Relaxed crystal structures

ScSnSbS5 (P63mc), relaxed in r2SCAN+rVV10:
{"group": "P6_3mc", "cell": {"a": 3.763, "c": 31.001}, "sites": [["Sc", "2b", "1/3", "2/3", 0], ["Sn", "2b", "1/3", "2/3", 0.3185], ["Sb", "2a", 0, 0, 0.134], ["S", "2a", 0, 0, 0.0501], ["S", "2a", 0, 0, 0.2715], ["S", "2b", "1/3", "2/3", 0.1829], ["S", "2b", "1/3", "2/3", 0.4603], ["S", "2b", "1/3", "2/3", 0.8639]]}

ScSnSbS5 (C2/m), relaxed in r2SCAN+rVV10:
{"group": "C2/m", "cell": {"a": 13.981, "b": 3.725, "c": 15.044, "beta": 106.24}, "sites": [["Sn", "4i", 0.2787, 0, 0.9051], ["Sc", "4i", 0.8461, 0, 0.731], ["Sb", "4i", 0.3922, 0, 0.5309], ["S", "4i", 0.864, 0, 0.0181], ["S", "4i", 0.6936, 0, 0.7911], ["S", "4i", 0.4265, 0, 0.8336], ["S", "4i", 0.2564, 0, 0.6041], ["S", "4i", 0.9832, 0, 0.6364]]}

ScSnSbS5 (Pnma), relaxed in r2SCAN+rVV10:
{"group": "Pnma", "cell": {"a": 10.943, "b": 3.728, "c": 18.849}, "sites": [["Sn", "4c", 0.1267, 0.25, 0.043], ["Sc", "4c", 0.3704, 0.75, 0.1359], ["Sb", "4c", 0.6001, 0.25, 0.2309], ["S", "4c", 0.1103, 0.75, 0.9499], ["S", "4c", 0.1285, 0.75, 0.1407], ["S", "4c", 0.3548, 0.25, 0.0438], ["S", "4c", 0.3754, 0.25, 0.2342], ["S", "4c", 0.6081, 0.75, 0.1386]]}

ScSnSbS5 (P-1), relaxed in r2SCAN+rVV10:
{"group": "P-1", "cell": {"a": 6.402, "b": 9.874, "c": 7.463, "alpha": 60.54, "beta": 90.79, "gamma": 71.1}, "sites": [["Sn", "2i", 0.7999, 0.4056, -0.0084], ["Sc", "2i", 0.6009, 0.8078, -0.0049], ["Sb", "2i", 0.1004, 0.827, 0.4033], ["S", "2i", 0.415, 0.8958, 0.2401], ["S", "2i", 0.1775, 0.3046, 0.2262], ["S", "2i", 0.985, 0.6855, 0.2383], ["S", "2i", 0.7739, 0.115, 0.238], ["S", "2i", 0.5805, 0.509, 0.2209]]}

ScSnSbS5 (P21/m), relaxed in r2SCAN+rVV10:
{"group": "P2_1/m", "cell": {"a": 7.87, "b": 3.723, "c": 14.434, "beta": 102.77}, "sites": [["Sn", "2e", 0.0655, 0.25, 0.9037], ["Sc", "2e", 0.2049, 0.75, 0.7248], ["Sb", "2e", 0.2426, 0.25, 0.4969], ["S", "2e", 0.2013, 0.75, 0.0201], ["S", "2e", 0.9267, 0.75, 0.7877], ["S", "2e", 0.338, 0.25, 0.8301], ["S", "2e", 1.0377, 0.25, 0.6041], ["S", "2e", 0.4137, 0.75, 0.6001]]}

ScSnSbS5 (Pnma), relaxed in r2SCAN+rVV10:
{"group": "Pnma", "cell": {"a": 8.978, "b": 3.684, "c": 23.475}, "sites": [["Sn", "4c", 0.1373, 0.25, 0.0437], ["Sc", "4c", 0.4051, 0.75, 0.1303], ["Sb", "4c", 0.6624, 0.25, 0.2208], ["S", "4c", 0.9431, 0.75, 0.0624], ["S", "4c", 0.3295, 0.75, 0.0259], ["S", "4c", 0.2146, 0.25, 0.1504], ["S", "4c", 0.6064, 0.25, 0.119], ["S", "4c", 0.4809, 0.75, 0.2431]]}

ScSnSbS5 (P21/m), relaxed in r2SCAN+rVV10:
{"group": "P2_1/m", "cell": {"a": 10.994, "b": 3.716, "c": 18.761, "beta": 91.47}, "sites": [["Sn", "2e", 0.1181, 0.75, 0.0514], ["Sn", "2e", 0.3665, 0.25, 0.144], ["Sc", "2e", 0.6177, 0.75, 0.2326], ["Sc", "2e", 0.1237, 0.75, 0.4582], ["Sb", "2e", 0.8602, 0.25, 0.3185], ["Sb", "2e", 0.3625, 0.25, 0.3733], ["S", "2e", 0.1148, 0.25, 0.955], ["S", "2e", 0.1298, 0.25, 0.1473], ["S", "2e", 0.3512, 0.75, 0.0502], ["S", "2e", 0.3764, 0.75, 0.2427], ["S", "2e", 0.5931, 0.25, 0.1408], ["S", "2e", 0.6381, 0.25, 0.3313], ["S", "2e", 0.8522, 0.75, 0.2253], ["S", "2e", 0.8902, 0.75, 0.4476], ["S", "2e", 0.1389, 0.25, 0.362], ["S", "2e", 0.3624, 0.75, 0.4663]]}

ScSnSbS5 (P21/m), relaxed in r2SCAN+rVV10:
{"group": "P2_1/m", "cell": {"a": 11.063, "b": 3.708, "c": 37.234, "beta": 91.85}, "sites": [["Sn", "2e", 0.1225, 0.75, 0.0235], ["Sn", "2e", 0.3649, 0.25, 0.0716], ["Sn", "2e", 0.6013, 0.75, 0.1231], ["Sn", "2e", 0.8481, 0.25, 0.1706], ["Sc", "2e", 0.1012, 0.75, 0.2138], ["Sc", "2e", 0.6074, 0.75, 0.3301], ["Sc", "2e", 0.355, 0.25, 0.3676], ["Sc", "2e", 0.8686, 0.25, 0.4821], ["Sb", "2e", 0.3465, 0.25, 0.2554], ["Sb", "2e", 0.8484, 0.25, 0.2882], ["Sb", "2e", 0.1066, 0.75, 0.4045], ["Sb", "2e", 0.6117, 0.75, 0.4443], ["S", "2e", 0.111, 0.25, 0.9753], ["S", "2e", 0.1321, 0.25, 0.0716], ["S", "2e", 0.3563, 0.75, 0.0234], ["S", "2e", 0.3693, 0.75, 0.1201], ["S", "2e", 0.5968, 0.25, 0.0745], ["S", "2e", 0.6132, 0.25, 0.1717], ["S", "2e", 0.8323, 0.75, 0.1231], ["S", "2e", 0.8615, 0.75, 0.2204], ["S", "2e", 0.073, 0.25, 0.1676], ["S", "2e", 0.1271, 0.25, 0.2631], ["S", "2e", 0.3342, 0.75, 0.2086], ["S", "2e", 0.3779, 0.75, 0.3206], ["S", "2e", 0.6274, 0.25, 0.2816], ["S", "2e", 0.8446, 0.75, 0.3352], ["S", "2e", 0.5866, 0.25, 0.3777], ["S", "2e", 0.3268, 0.75, 0.4151], ["S", "2e", 0.121, 0.25, 0.3578], ["S", "2e", 0.0957, 0.25, 0.4706], ["S", "2e", 0.8298, 0.75, 0.4343], ["S", "2e", 0.6364, 0.25, 0.4911]]}

ScSnSbS5 (P21/m), relaxed in r2SCAN+rVV10:
{"group": "P2_1/m", "cell": {"a": 6.384, "b": 3.699, "c": 17.054, "beta": 79.5}, "sites": [["Sn", "2e", 0.2467, 0.25, 0.0025], ["Sc", "2e", 0.4514, 0.25, 0.4185], ["Sb", "2e", 0.311, 0.75, 0.2518], ["S", "2e", 0.0349, 0.75, 0.0884], ["S", "2e", 0.5464, 0.25, 0.0861], ["S", "2e", 0.6224, 0.75, 0.3116], ["S", "2e", 0.1203, 0.25, 0.3346], ["S", "2e", 0.7376, 0.25, 0.4988]]}

ScSnSbS5 (P21/m), relaxed in r2SCAN+rVV10:
{"group": "P2_1/m", "cell": {"a": 6.421, "b": 3.725, "c": 15.904, "beta": 81.71}, "sites": [["Sc", "2e", 0.2445, 0.25, -0.0007], ["Sn", "2e", 0.4505, 0.25, 0.4058], ["Sb", "2e", 0.3325, 0.75, 0.2163], ["S", "2e", 0.0557, 0.75, 0.0899], ["S", "2e", 0.5453, 0.25, 0.0927], ["S", "2e", 0.6366, 0.75, 0.3109], ["S", "2e", 0.1483, 0.25, 0.3147], ["S", "2e", 0.7415, 0.25, 0.5]]}

ScSbS3 (P21/m), relaxed in r2SCAN+rVV10:
{"group": "P2_1/m", "cell": {"a": 6.452, "b": 3.703, "c": 10.941, "beta": 103.52}, "sites": [["Sc", "2e", 0.2614, 0.25, -0.0136], ["Sb", "2e", 0.4289, 0.75, 0.3287], ["S", "2e", 0.1417, 0.75, 0.1235], ["S", "2e", 0.6238, 0.25, 0.142], ["S", "2e", 0.7545, 0.75, 0.5821]]}

ScSnSbS5 (P21/m), relaxed in r2SCAN+rVV10:
{"group": "P2_1/m", "cell": {"a": 9.192, "b": 3.704, "c": 44.549, "beta": 89.63}, "sites": [["Sn", "2e", 0.8896, 0.25, 0.1695], ["Sn", "2e", 0.6292, 0.75, 0.1211], ["Sn", "2e", 0.3823, 0.25, 0.0711], ["Sn", "2e", 0.1284, 0.75, 0.0235], ["Sc", "2e", 0.1548, 0.75, 0.211], ["Sc", "2e", 0.6564, 0.75, 0.338], ["Sc", "2e", 0.3502, 0.25, 0.3635], ["Sc", "2e", 0.8459, 0.25, 0.4881], ["Sb", "2e", 0.4437, 0.25, 0.2486], ["Sb", "2e", 0.9676, 0.25, 0.3053], ["Sb", "2e", 0.0394, 0.75, 0.3978], ["Sb", "2e", 0.538, 0.75, 0.4535], ["S", "2e", 0.6962, 0.75, 0.1784], ["S", "2e", 0.4355, 0.25, 0.1278], ["S", "2e", 0.1893, 0.75, 0.0793], ["S", "2e", 0.9356, 0.25, 0.0322], ["S", "2e", 0.0727, 0.75, 0.1573], ["S", "2e", 0.8187, 0.25, 0.1134], ["S", "2e", 0.5753, 0.75, 0.0644], ["S", "2e", 0.3217, 0.25, 0.0152], ["S", "2e", -0.0244, 0.25, 0.2248], ["S", "2e", 0.3469, 0.25, 0.1986], ["S", "2e", 0.2772, 0.75, 0.2663], ["S", "2e", 0.5022, 0.25, 0.3172], ["S", "2e", 0.8421, 0.25, 0.3551], ["S", "2e", 0.8039, 0.75, 0.287], ["S", "2e", 0.5044, 0.75, 0.3851], ["S", "2e", 0.1645, 0.75, 0.347], ["S", "2e", 0.2066, 0.25, 0.4147], ["S", "2e", 1.0001, 0.75, 0.466], ["S", "2e", 0.6605, 0.75, 0.5044], ["S", "2e", 0.7069, 0.25, 0.4368]]}

ScSnSbS5 (P21/m), relaxed in r2SCAN+rVV10:
{"group": "P2_1/m", "cell": {"a": 9.235, "b": 3.715, "c": 43.702, "beta": 90.19}, "sites": [["Sn", "2e", 0.1287, 0.25, 0.0239], ["Sn", "2e", 0.3875, 0.75, 0.0714], ["Sn", "2e", 0.6467, 0.25, 0.1186], ["Sn", "2e", 0.9035, 0.75, 0.1678], ["Sc", "2e", 0.1619, 0.25, 0.2113], ["Sc", "2e", 0.6527, 0.75, 0.3345], ["Sc", "2e", 0.3468, 0.25, 0.3611], ["Sc", "2e", 0.8446, 0.25, 0.488], ["Sb", "2e", 0.4438, 0.75, 0.2519], ["Sb", "2e", 0.9695, 0.25, 0.3042], ["Sb", "2e", 0.0372, 0.75, 0.397], ["Sb", "2e", 0.5371, 0.75, 0.4525], ["S", "2e", 0.1476, 0.75, 0.9831], ["S", "2e", 0.4054, 0.25, 0.0305], ["S", "2e", 0.6646, 0.75, 0.0779], ["S", "2e", 0.9201, 0.25, 0.1268], ["S", "2e", 0.1107, 0.75, 0.0648], ["S", "2e", 0.3701, 0.25, 0.1122], ["S", "2e", 0.6266, 0.75, 0.1595], ["S", "2e", 0.8847, 0.25, 0.2088], ["S", "2e", 0.1766, 0.75, 0.173], ["S", "2e", 0.1784, 0.75, 0.2556], ["S", "2e", 0.4502, 0.25, 0.2131], ["S", "2e", 0.492, 0.25, 0.3132], ["S", "2e", 0.8318, 0.25, 0.3538], ["S", "2e", 0.8068, 0.75, 0.2839], ["S", "2e", 0.5012, 0.75, 0.3826], ["S", "2e", 0.1591, 0.75, 0.3451], ["S", "2e", 0.2056, 0.25, 0.4136], ["S", "2e", 0.9974, 0.75, 0.4655], ["S", "2e", 0.6609, 0.75, 0.5045], ["S", "2e", 0.7042, 0.25, 0.4357]]}

ScSnSbS5 (C2/m), relaxed in r2SCAN+rVV10:
{"group": "C2/m", "cell": {"a": 31.681, "b": 3.715, "c": 6.4, "beta": 94.22}, "sites": [["Sc", "2a", 0, 0, 0], ["Sc", "2d", 0, 0.5, 0.5], ["Sn", "4i", 0.2028, 0, 0.4044], ["Sb", "4i", 0.6075, 0, 0.1872], ["S", "4i", 0.5455, 0, 0.8483], ["S", "4i", 0.046, 0, 0.3512], ["S", "4i", 0.6564, 0, 0.5434], ["S", "4i", 0.1557, 0, 0.0525], ["S", "4i", 0.251, 0, 0.7435]]}

ScSnSbS5 (P21/m), relaxed in HSE06+D3:
{"group": "P2_1/m", "cell": {"a": 6.283, "b": 3.683, "c": 15.704, "beta": 80.7}, "sites": [["Sc", "2e", 0.2437, 0.25, 0.0006], ["Sn", "2e", 0.4508, 0.25, 0.4058], ["Sb", "2e", 0.3276, 0.75, 0.2172], ["S", "2e", 0.0485, 0.75, 0.0924], ["S", "2e", 0.5443, 0.25, 0.0936], ["S", "2e", 0.6389, 0.75, 0.3087], ["S", "2e", 0.1415, 0.25, 0.3178], ["S", "2e", 0.7452, 0.25, 0.4986]]}

ScSnSbS5 (P21/m), relaxed in HSE06+D3:
{"group": "P2_1/m", "cell": {"a": 8.965, "b": 3.677, "c": 42.775, "beta": 89.51}, "sites": [["Sn", "2e", 0.1305, 0.25, 0.0241], ["Sn", "2e", 0.3944, 0.75, 0.0715], ["Sn", "2e", 0.6593, 0.25, 0.1185], ["Sn", "2e", 0.9183, 0.75, 0.1684], ["Sc", "2e", 0.1811, 0.25, 0.2119], ["Sc", "2e", 0.6643, 0.75, 0.3335], ["Sc", "2e", 0.3524, 0.25, 0.3609], ["Sc", "2e", 0.8426, 0.25, 0.4878], ["Sb", "2e", 0.4695, 0.75, 0.2523], ["Sb", "2e", 0.9891, 0.25, 0.3026], ["Sb", "2e", 0.0346, 0.75, 0.3972], ["Sb", "2e", 0.5327, 0.75, 0.4515], ["S", "2e", 0.1513, 0.75, 0.9828], ["S", "2e", 0.4132, 0.25, 0.0302], ["S", "2e", 0.6779, 0.75, 0.0773], ["S", "2e", 0.9377, 0.25, 0.1269], ["S", "2e", 0.1114, 0.75, 0.0654], ["S", "2e", 0.3766, 0.25, 0.1127], ["S", "2e", 0.6364, 0.75, 0.1598], ["S", "2e", 0.8969, 0.25, 0.2101], ["S", "2e", 0.1973, 0.75, 0.1729], ["S", "2e", 0.1968, 0.75, 0.2568], ["S", "2e", 0.4734, 0.25, 0.2129], ["S", "2e", 0.4992, 0.25, 0.3118], ["S", "2e", 0.8431, 0.25, 0.3531], ["S", "2e", 0.8219, 0.75, 0.2824], ["S", "2e", 0.5099, 0.75, 0.3827], ["S", "2e", 0.1646, 0.75, 0.3446], ["S", "2e", 0.2074, 0.25, 0.4138], ["S", "2e", 1.0001, 0.75, 0.4649], ["S", "2e", 0.6566, 0.75, 0.5046], ["S", "2e", 0.7061, 0.25, 0.4348]]}
